Relaxed crystal structures

Nb6C5N (C2/m), relaxed in r2SCAN:
{"group": "C2/m", "cell": {"a": 5.483, "b": 9.494, "c": 5.474, "beta": 109.48}, "sites": [["Nb", "4i", 0.2518, 0, 0.7369], ["Nb", "8j", 0.2572, 0.1701, 0.2557], ["N", "2a", 0, 0, 0], ["C", "2d", 0, 0.5, 0.5], ["C", "4g", 0, 0.3337, 0], ["C", "4h", 0, 0.1664, 0.5]]}

Nb3C2N (P-3m1), relaxed in r2SCAN:
{"group": "P-3m1", "cell": {"a": 3.152, "c": 7.736}, "sites": [["Nb", "1b", 0, 0, 0.5], ["Nb", "2d", "1/3", "2/3", 0.1704], ["C", "2d", "1/3", "2/3", 0.6688], ["N", "1a", 0, 0, 0]]}

Nb4C3N (I4/mmm), relaxed in r2SCAN:
{"group": "I4/mmm", "cell": {"a": 4.461, "c": 8.955}, "sites": [["N", "2a", 0, 0, 0], ["C", "2b", 0, 0, 0.5], ["C", "4d", 0, 0.5, 0.25], ["Nb", "4c", 0, 0.5, 0], ["Nb", "4e", 0, 0, 0.2576]]}

YNi2B2C (I4/mmm), relaxed in r2SCAN:
{"group": "I4/mmm", "cell": {"a": 3.52, "c": 10.404}, "sites": [["Y", "2a", 0, 0, 0], ["C", "2b", 0, 0, 0.5], ["Ni", "4d", 0, 0.5, 0.25], ["B", "4e", 0, 0, 0.3565]]}

ScNi2B2C (I4/mmm), relaxed in r2SCAN:
{"group": "I4/mmm", "cell": {"a": 3.362, "c": 10.609}, "sites": [["Sc", "2a", 0, 0, 0], ["C", "2b", 0, 0, 0.5], ["Ni", "4d", 0, 0.5, 0.25], ["B", "4e", 0, 0, 0.3605]]}

YPd2B2C (I4/mmm), relaxed in r2SCAN:
{"group": "I4/mmm", "cell": {"a": 3.751, "c": 10.797}, "sites": [["Y", "2a", 0, 0, 0], ["C", "2b", 0, 0, 0.5], ["Pd", "4d", 0, 0.5, 0.25], ["B", "4e", 0, 0, 0.3638]]}

ScNi2B2C (P4/mmm), relaxed in r2SCAN:
{"group": "P4/mmm", "cell": {"a": 3.355, "c": 5.372}, "sites": [["Sc", "1a", 0, 0, 0], ["C", "1c", 0.5, 0.5, 0], ["Ni", "2e", 0, 0.5, 0.5], ["B", "2h", 0.5, 0.5, 0.2721]]}

ScNi2B2C (P4/mmm), relaxed in r2SCAN:
{"group": "P4/mmm", "cell": {"a": 3.657, "c": 4.432}, "sites": [["Sc", "1a", 0, 0, 0], ["C", "1b", 0, 0, 0.5], ["Ni", "2e", 0, 0.5, 0.5], ["B", "2h", 0.5, 0.5, 0.1887]]}
